Relaxed point defects in HfTi5C5 (C2/m)

Each is one defect in a periodic cell, named by the atoms that it adds and removes. Nearby atoms may have rearranged, and its site needn't be the most stable one. Unless it was free, the lattice is the bulk crystal's, which may come from another functional.

One C vacancy (C29Hf6Ti30), relaxed in r2SCAN:
65
Lattice="-2.9369 6.596 -5.8984 -5.8739 0 -11.7967 -9.8128 0 -0.0032" pbc="T T T"
C -12.713 4.399 -15.676
Ti -12.641 6.579 -15.74
Ti -14.712 4.39 -14.74
C -16.68 4.365 -13.819
Ti -11.856 4.414 -13.755
C -11.784 6.594 -13.819
Ti -6.96 6.581 -13.734
Ti -13.589 2.199 -12.778
C -8.778 2.199 -12.813
C -13.69 4.372 -12.817
C -8.773 6.594 -12.813
Ti -8.791 4.384 -12.697
Ti -13.7 6.592 -12.706
Hf -10.78 2.199 -11.798
C -10.78 4.399 -11.798
Hf -5.874 4.404 -11.797
Hf -10.78 6.593 -11.798
C -5.874 6.555 -11.797
Ti -12.769 0.013 -10.9
Ti -12.769 4.384 -10.9
Ti -7.86 6.592 -10.891
C -7.871 0.025 -10.779
C -12.783 2.199 -10.784
Ti -7.971 2.199 -10.819
C -7.871 4.372 -10.779
C -12.787 6.594 -10.783
Ti -14.601 6.581 -9.862
C -4.881 0.032 -9.778
Ti -14.541 2.199 -9.75
C -9.774 2.199 -9.787
Ti -9.704 4.414 -9.842
C -4.881 4.365 -9.778
C -9.777 6.594 -9.778
Ti -6.849 0.007 -8.857
Ti -6.849 4.39 -8.857
Ti -11.742 2.199 -8.835
C -13.729 2.199 -7.925
C -8.847 4.399 -7.92
Ti -8.919 6.579 -7.856
Ti -8.93 2.199 -7.839
Ti -4.023 4.412 -7.836
C -10.746 2.199 -6.915
C -5.836 4.399 -6.915
Ti -5.857 2.199 -6.796
Ti -10.764 4.401 -6.807
C -7.843 2.199 -5.9
Hf -2.937 2.199 -5.898
Hf -7.843 4.4 -5.9
C -2.937 4.438 -5.898
C -7.843 6.595 -5.9
Hf -2.937 6.589 -5.898
Ti -9.83 2.199 -5.004
Ti -4.923 4.401 -4.993
C -4.94 2.199 -4.885
C -9.85 4.399 -4.885
Ti -6.757 2.199 -3.961
Ti -11.664 4.412 -3.964
C -1.958 2.199 -3.875
Ti -3.944 2.199 -2.964
Ti -8.838 0.007 -2.943
C -10.806 0.032 -2.022
C -5.913 2.199 -2.013
Ti -1.146 2.199 -2.05
C -7.816 0.025 -1.021
Ti -2.917 0.013 -0.9
